Relaxed structures from a DFT study of one Cu atom on free-standing monolayer 1H-MoS2 with one S vacancy in the upper face, at 4% biaxial tension

They can include metastable forms and reference structures, such as a clean host or a free molecule. Learned potentials proposed many of the starting structures, and made any amorphous part.

A slab (CuMo27S53, net moment 1 μB), relaxed in r2SCAN+rVV10:
81
Lattice="14.8468 8.5718 0 -14.8468 8.5718 0 0 0 17" pbc="T T F"
Cu 13.205 9.513 6.418
S -4.961 2.866 7.528
S -1.656 2.933 7.462
S 1.673 2.877 7.491
S -9.894 5.713 7.533
S -6.602 5.721 7.535
S -3.31 5.738 7.532
S 0.012 5.734 7.534
S 3.308 5.725 7.536
S 6.597 5.711 7.544
S 11.485 8.534 7.47
S -11.521 8.576 7.494
S -8.245 8.572 7.538
S -4.956 8.575 7.543
S -1.651 8.573 7.538
S 1.656 8.577 7.538
S 4.95 8.57 7.543
S 8.23 8.568 7.536
S -9.892 11.43 7.541
S -6.606 11.422 7.543
S -3.311 11.414 7.533
S 0.004 11.417 7.532
S 3.31 11.417 7.532
S 6.595 11.427 7.536
S -1.675 14.25 7.487
S 1.679 14.243 7.479
S -4.963 14.265 7.538
S 0.023 17.122 7.572
Mo -1.69 1.013 9.016
Mo 1.692 0.978 8.983
Mo -6.602 3.813 9.047
Mo -3.309 3.825 9.034
Mo 0.018 3.808 9.027
Mo 3.299 3.814 9.044
Mo -11.56 6.674 9.032
Mo 9.886 9.531 9.035
Mo -1.655 12.373 9.037
Mo 1.663 12.377 9.042
Mo -3.294 15.218 9.033
Mo 0.022 15.155 8.955
Mo 6.597 3.807 9.062
Mo -8.25 6.668 9.053
Mo -4.954 6.671 9.057
Mo -1.65 6.67 9.051
Mo 1.658 6.675 9.054
Mo 4.951 6.666 9.062
Mo 8.247 6.664 9.057
Mo -9.901 9.519 9.05
Mo -6.605 9.521 9.063
Mo -3.302 9.521 9.059
Mo 0.003 9.522 9.054
Mo 3.303 9.525 9.06
Mo 6.597 9.524 9.059
Mo -4.955 12.37 9.057
Mo 4.949 12.38 9.052
S 1.629 2.823 10.543
S -1.623 2.855 10.543
S -11.599 8.567 10.548
S 11.582 8.57 10.529
S -1.617 14.309 10.529
S 1.637 14.316 10.542
S -4.945 2.859 10.557
S 4.939 2.853 10.57
S -9.912 5.722 10.559
S -6.603 5.713 10.573
S -3.301 5.714 10.569
S 0.007 5.708 10.559
S 3.297 5.711 10.575
S 6.601 5.713 10.58
S -8.26 8.567 10.577
S -4.952 8.571 10.58
S -1.647 8.569 10.574
S 1.651 8.575 10.577
S 4.951 8.572 10.58
S 8.255 8.575 10.571
S -6.603 11.425 10.582
S -3.296 11.429 10.572
S 0.001 11.435 10.56
S 3.301 11.433 10.574
S 6.599 11.434 10.572
S -4.94 14.281 10.566

A slab (CuMo27S53, net moment 1 μB), relaxed in r2SCAN+rVV10:
81
Lattice="14.8468 8.5718 0 -14.8468 8.5718 0 0 0 17" pbc="T T F"
Cu -0.009 1.892 6.534
S 1.754 2.924 7.272
S -1.758 2.955 7.256
S 11.484 8.54 7.339
S -11.501 8.554 7.339
S 1.69 14.217 7.348
S -6.61 5.723 7.417
S 3.329 5.747 7.404
S 6.606 5.717 7.423
S -3.332 5.76 7.398
S 0.001 5.757 7.374
S -8.241 8.573 7.415
S -4.962 8.585 7.424
S -1.658 8.585 7.412
S 1.658 8.581 7.412
S 4.959 8.576 7.424
S 8.234 8.568 7.413
S -9.862 11.436 7.411
S -6.597 11.428 7.425
S -3.313 11.415 7.417
S 0.001 11.414 7.412
S 3.316 11.408 7.413
S 6.594 11.426 7.42
S 9.857 11.439 7.402
S -1.687 14.23 7.363
S -4.963 14.272 7.416
S 4.96 14.275 7.41
S -0.008 17.041 7.39
Mo -1.726 1 8.768
Mo 0 3.823 8.835
Mo -13.139 9.527 8.798
Mo 0.029 15.122 8.821
Mo -6.611 3.816 8.932
Mo -3.331 3.843 8.893
Mo 3.327 3.831 8.901
Mo -8.253 6.67 8.934
Mo -4.963 6.681 8.936
Mo -1.659 6.675 8.912
Mo 1.657 6.672 8.914
Mo 4.958 6.673 8.939
Mo 8.25 6.667 8.938
Mo -9.901 9.521 8.916
Mo -6.607 9.528 8.946
Mo -3.306 9.524 8.941
Mo 0.001 9.518 8.931
Mo 3.306 9.52 8.941
Mo 6.603 9.526 8.943
Mo 9.893 9.524 8.91
Mo -8.24 12.384 8.94
Mo -4.952 12.377 8.941
Mo -1.658 12.368 8.922
Mo 1.667 12.365 8.92
Mo 4.949 12.375 8.936
Mo -3.298 15.232 8.907
Mo 3.289 15.236 8.898
S -1.627 2.837 10.335
S 1.617 2.818 10.34
S -4.942 2.863 10.429
S 4.938 2.858 10.439
S -3.305 5.717 10.437
S 0 5.683 10.398
S 3.299 5.71 10.442
S -11.621 8.571 10.396
S -1.649 8.563 10.448
S 1.649 8.561 10.45
S 11.615 8.591 10.38
S 0.003 11.428 10.44
S -4.935 14.293 10.446
S -1.617 14.31 10.404
S 1.642 14.306 10.415
S 4.93 14.295 10.437
S -6.608 5.719 10.456
S 6.605 5.717 10.461
S -8.27 8.573 10.454
S -4.957 8.576 10.463
S 4.956 8.572 10.463
S 8.266 8.576 10.452
S -6.6 11.431 10.466
S -3.298 11.429 10.458
S 3.301 11.425 10.456
S 6.599 11.433 10.459

A slab (CuMo27S53, net moment 1 μB), relaxed in r2SCAN+rVV10:
81
Lattice="14.8468 8.5718 0 -14.8468 8.5718 0 0 0 17" pbc="T T F"
S 1.662 2.849 6.912
S -4.954 2.861 6.936
S -1.667 2.895 6.882
S -9.892 5.714 6.932
S -6.601 5.72 6.938
S -3.307 5.732 6.93
S 0.002 5.72 6.931
S 3.303 5.707 6.944
S 6.598 5.71 6.949
S 9.894 5.713 6.943
S -11.55 8.587 6.914
S -8.255 8.579 6.945
S -4.956 8.581 6.944
S -1.653 8.577 6.936
S 1.654 8.568 6.936
S 4.955 8.563 6.944
S 8.249 8.57 6.942
S 11.528 8.57 6.905
S -6.604 11.431 6.949
S -3.302 11.43 6.94
S 0.001 11.423 6.934
S 3.311 11.414 6.93
S 6.602 11.424 6.938
S -1.666 14.269 6.901
S 1.677 14.252 6.88
S 4.946 2.856 6.953
S 14.838 8.567 6.951
Mo -1.681 1.017 8.381
Mo 1.648 0.956 8.429
Mo -3.299 3.826 8.443
Mo -0.004 3.795 8.43
Mo -1.653 6.671 8.45
Mo 11.559 6.674 8.444
Mo 1.664 12.374 8.441
Mo 0.036 15.175 8.375
Mo 3.285 15.243 8.431
Mo -6.6 3.813 8.455
Mo 3.291 3.802 8.465
Mo 6.596 3.808 8.471
Mo -8.25 6.669 8.456
Mo -4.952 6.673 8.457
Mo 1.651 6.665 8.455
Mo 4.949 6.661 8.465
Mo 8.25 6.667 8.463
Mo -9.91 9.522 8.466
Mo -6.605 9.527 8.466
Mo -3.3 9.529 8.46
Mo 0.002 9.521 8.452
Mo 3.304 9.519 8.457
Mo 6.603 9.522 8.461
Mo 9.902 9.527 8.454
Mo -4.949 12.383 8.462
Mo -1.647 12.383 8.451
Mo 4.95 12.377 8.451
S -1.637 2.851 9.95
S 11.604 8.588 9.944
S -1.609 14.325 9.942
S 1.648 14.301 9.947
S 1.611 2.821 9.959
S -4.944 2.864 9.965
S 4.941 2.854 9.985
S -6.601 5.717 9.975
S -3.299 5.72 9.97
S -0.002 5.701 9.958
S 3.291 5.71 9.98
S 6.6 5.715 9.986
S 9.911 5.722 9.971
S -11.602 8.559 9.959
S -8.257 8.568 9.981
S -4.95 8.576 9.979
S -1.647 8.571 9.972
S 1.65 8.569 9.973
S 4.951 8.569 9.979
S 8.258 8.573 9.978
S -6.598 11.431 9.985
S -3.294 11.436 9.976
S 0.007 11.431 9.962
S 3.303 11.426 9.97
S 6.599 11.432 9.974
S 4.936 14.292 9.959
Cu -0.069 17.1 10.12

A slab (CuMo27S53, net moment 1 μB), relaxed in r2SCAN+rVV10:
81
Lattice="14.8468 8.5718 0 -14.8468 8.5718 0 0 0 17" pbc="T T F"
Cu 14.776 8.533 6.88
S 1.611 2.819 7.041
S -4.944 2.863 7.037
S 4.942 2.853 7.016
S -6.601 5.716 7.027
S -3.3 5.72 7.03
S -0.002 5.701 7.042
S 3.291 5.709 7.02
S 6.6 5.715 7.015
S 9.911 5.722 7.029
S -11.599 8.557 7.041
S -8.257 8.567 7.02
S -4.95 8.576 7.021
S -1.647 8.571 7.027
S 1.65 8.569 7.027
S 4.951 8.569 7.021
S 8.257 8.574 7.024
S -6.597 11.431 7.015
S -3.293 11.436 7.023
S 0.008 11.431 7.036
S 3.304 11.427 7.03
S 6.599 11.432 7.028
S 4.936 14.291 7.042
S -1.638 2.85 7.052
S 11.602 8.588 7.058
S -1.609 14.327 7.057
S 1.65 14.301 7.051
Mo -6.6 3.813 8.547
Mo 3.291 3.801 8.535
Mo 6.596 3.808 8.53
Mo -8.25 6.669 8.545
Mo -4.952 6.674 8.544
Mo 1.651 6.664 8.545
Mo 4.948 6.66 8.535
Mo 8.25 6.667 8.538
Mo -9.909 9.522 8.535
Mo -6.605 9.527 8.535
Mo -3.3 9.529 8.54
Mo 0.002 9.522 8.547
Mo 3.303 9.519 8.543
Mo 6.602 9.522 8.54
Mo 9.901 9.526 8.549
Mo -4.949 12.383 8.538
Mo -1.646 12.384 8.548
Mo -1.685 1.016 8.623
Mo 1.65 0.952 8.571
Mo -3.299 3.826 8.559
Mo -0.004 3.795 8.569
Mo -1.653 6.671 8.55
Mo 11.559 6.674 8.556
Mo 1.664 12.374 8.558
Mo 4.95 12.377 8.55
Mo 0.039 15.179 8.621
Mo 3.284 15.243 8.57
S 4.946 2.856 10.047
S 14.838 8.567 10.049
S 1.662 2.848 10.087
S -4.954 2.861 10.066
S -1.666 2.897 10.12
S -9.892 5.714 10.069
S -6.6 5.72 10.064
S -3.307 5.733 10.071
S 0.002 5.72 10.068
S 3.302 5.706 10.055
S 6.598 5.709 10.051
S 9.895 5.713 10.057
S -11.549 8.587 10.088
S -8.254 8.579 10.056
S -4.955 8.581 10.056
S -1.653 8.577 10.063
S 1.654 8.568 10.063
S 4.954 8.562 10.057
S 8.248 8.57 10.06
S 11.525 8.567 10.098
S -6.603 11.432 10.051
S -3.301 11.43 10.059
S 0.001 11.423 10.065
S 3.311 11.414 10.07
S 6.601 11.424 10.064
S -1.663 14.27 10.097
S 1.675 14.253 10.119

A slab (CuMo27S53, net moment 1 μB), relaxed in r2SCAN+rVV10:
81
Lattice="14.8468 8.5718 0 -14.8468 8.5718 0 0 0 17" pbc="T T F"
Cu -13.214 7.644 6.549
S -11.419 8.635 7.249
S 1.675 14.168 7.247
S 1.656 2.953 7.313
S -1.716 14.258 7.313
S -0.097 0.072 7.376
S -4.965 2.883 7.409
S -1.694 2.922 7.352
S 4.97 2.911 7.39
S -9.862 5.71 7.362
S -6.59 5.732 7.404
S -3.313 5.748 7.406
S -0.013 5.749 7.398
S 6.595 5.743 7.408
S 9.875 5.733 7.399
S 3.301 5.754 7.397
S -8.206 8.598 7.389
S -4.945 8.591 7.411
S -1.662 8.586 7.407
S 1.644 8.582 7.404
S 4.949 8.583 7.411
S 8.227 8.592 7.407
S 11.483 8.602 7.352
S -3.319 11.433 7.396
S -0.021 11.409 7.389
S 3.312 11.404 7.389
S 6.603 11.437 7.404
S -6.596 11.453 7.405
Mo -1.733 1.018 8.838
Mo 1.689 1.056 8.757
Mo -11.534 6.675 8.822
Mo -0.054 15.176 8.755
Mo -6.607 3.831 8.926
Mo -3.31 3.842 8.917
Mo -0.014 3.822 8.886
Mo 3.292 3.842 8.895
Mo 6.602 3.84 8.92
Mo -8.245 6.689 8.903
Mo -4.953 6.689 8.931
Mo -1.661 6.688 8.925
Mo 1.645 6.684 8.92
Mo 4.945 6.685 8.93
Mo 8.238 6.691 8.926
Mo 11.544 6.698 8.886
Mo -6.591 9.548 8.924
Mo -3.303 9.544 8.93
Mo -0.01 9.531 8.919
Mo 3.296 9.53 8.924
Mo 6.591 9.541 8.932
Mo 9.88 9.542 8.917
Mo -9.867 9.561 8.882
Mo -4.952 12.402 8.92
Mo -1.668 12.396 8.894
Mo 1.647 12.361 8.882
Mo 4.947 12.392 8.903
S -11.601 8.597 10.309
S 1.615 14.344 10.309
S -1.635 2.846 10.408
S 1.617 2.828 10.376
S -4.954 2.877 10.438
S 4.939 2.874 10.417
S -9.93 5.749 10.39
S -6.613 5.739 10.441
S -3.304 5.734 10.448
S -0.007 5.714 10.425
S 3.289 5.723 10.438
S 6.596 5.734 10.448
S 9.91 5.746 10.425
S -8.257 8.597 10.426
S -1.654 8.589 10.447
S 1.641 8.583 10.442
S 8.244 8.591 10.449
S 11.58 8.59 10.408
S 3.287 11.449 10.425
S -6.599 11.455 10.443
S -3.297 11.459 10.438
S -0.005 11.454 10.416
S 6.584 11.454 10.441
S -1.626 14.353 10.375
S -4.952 8.595 10.45
S 4.942 8.587 10.451
